Relaxed surfaces of BaSnO2 (P21/c)

Miller indices refer to the conventional cell with roughly a = 5.3 Å, b = 11.0 Å, c = 5.5 Å, beta = 92.6°. A slab's termination, or an adsorbate's site, needn't be the most stable one. Unless it was free, the lattice is the bulk crystal's, which may come from another functional.

A (010) slab (4 Ba, 8 O and 4 Sn atoms), relaxed in r2SCAN:
16
Lattice="5.2684 0 0 -0.2259 5.4595 0 0 0 24.0317" pbc="T T F"
Ba 5.127 1.453 7.891
Sn 2.474 4.135 7.858
O 4.484 4.256 8.164
O 2.338 0.637 8.502
O 2.12 3.314 9.766
O 4.552 1.501 10.431
Sn 2.508 1.396 10.458
Ba 5.01 4.152 10.646
Ba 0.033 1.307 13.385
O 0.491 3.959 13.601
Sn 2.535 4.064 13.574
O 2.923 2.145 14.265
O 2.704 4.822 15.529
O 0.559 1.204 15.867
Ba -0.084 4.006 16.14
Sn 2.569 1.324 16.173
